Relaxed point defects in Si41C39 (Cm)

Each is one defect in a periodic cell, named by the atoms that it adds and removes. Nearby atoms may have rearranged, and its site needn't be the most stable one. Unless it was free, the lattice is the bulk crystal's, which may come from another functional.

One Si vacancy (C39Si40), relaxed in r2SCAN:
79
Lattice="-5.7463 -7.7355 -0.0026 -5.7463 7.7355 -0.0026 16.4942 0 -9.474" pbc="T T T"
Si 5.311 -1.579 -8.539
Si 4.974 1.519 -8.498
Si 10.894 -3.11 -8.396
Si 10.887 -0.023 -8.406
Si 10.88 3.063 -8.408
Si 7.76 -6.189 -8
Si 7.823 -3.127 -8.005
Si 7.822 -0.031 -8.014
Si 7.78 3.058 -8.031
Si 7.834 6.18 -8.021
C 6.761 1.485 -7.585
C 6.811 -4.65 -7.499
C 6.885 -1.587 -7.494
C 12.573 -0.022 -7.512
C 6.841 4.625 -7.522
C 3.817 -1.528 -7.213
C 9.502 -3.117 -7.109
C 9.503 -0.016 -7.113
C 3.701 1.541 -7.114
C 9.483 3.064 -7.133
Si 3.916 -3.1 -6.087
Si 3.897 -0.02 -6.062
Si 3.898 -6.21 -6.035
Si 3.882 3.074 -6.026
Si 3.891 6.171 -6.028
Si 0.811 -3.112 -5.652
Si 6.535 1.512 -5.675
Si 6.565 -1.571 -5.636
Si 0.809 -0.022 -5.64
Si 0.806 3.074 -5.629
C 5.576 -0.025 -5.154
C 5.579 3.07 -5.161
C 5.582 -3.112 -5.149
C -0.169 -1.565 -5.138
C -0.162 1.525 -5.129
C 2.493 -6.219 -4.773
C 2.516 -3.108 -4.792
C 2.504 -0.033 -4.76
C 2.488 3.059 -4.723
C 2.505 6.169 -4.735
Si 2.645 -4.665 -3.702
Si 2.652 -1.58 -3.685
Si -3.103 -0.017 -3.652
Si 2.641 4.616 -3.656
Si 2.629 1.492 -3.635
Si -0.447 -4.663 -3.29
Si -0.44 -1.564 -3.257
Si 5.304 -0.024 -3.278
Si -0.439 4.62 -3.277
Si -0.432 1.517 -3.243
C -1.417 -6.212 -2.78
C -1.416 -3.114 -2.78
C -1.421 3.075 -2.787
C -1.411 6.164 -2.784
C -1.402 -0.005 -2.723
C -4.495 -3.124 -2.377
C 1.263 -1.615 -2.41
C -4.504 -0.02 -2.385
C -4.5 3.063 -2.426
C 1.226 1.453 -2.295
Si -4.365 -4.68 -1.29
Si -4.336 -1.56 -1.298
Si -4.394 1.541 -1.316
Si -4.349 4.587 -1.33
Si 1.432 -0.194 -1.185
Si -1.68 -3.1 -0.907
Si -7.409 -1.572 -0.91
Si -7.438 1.531 -0.909
Si -1.722 3.107 -0.919
Si -1.708 0.134 -0.814
C -8.419 -3.095 -0.415
C -2.623 -1.525 -0.402
C -8.354 -0.033 -0.403
C -2.76 1.609 -0.405
C -8.418 3.085 -0.419
C -5.78 -4.632 -0.032
C -5.728 -1.571 -0.012
C -5.762 1.523 -0.018
C -5.732 4.577 -0.047
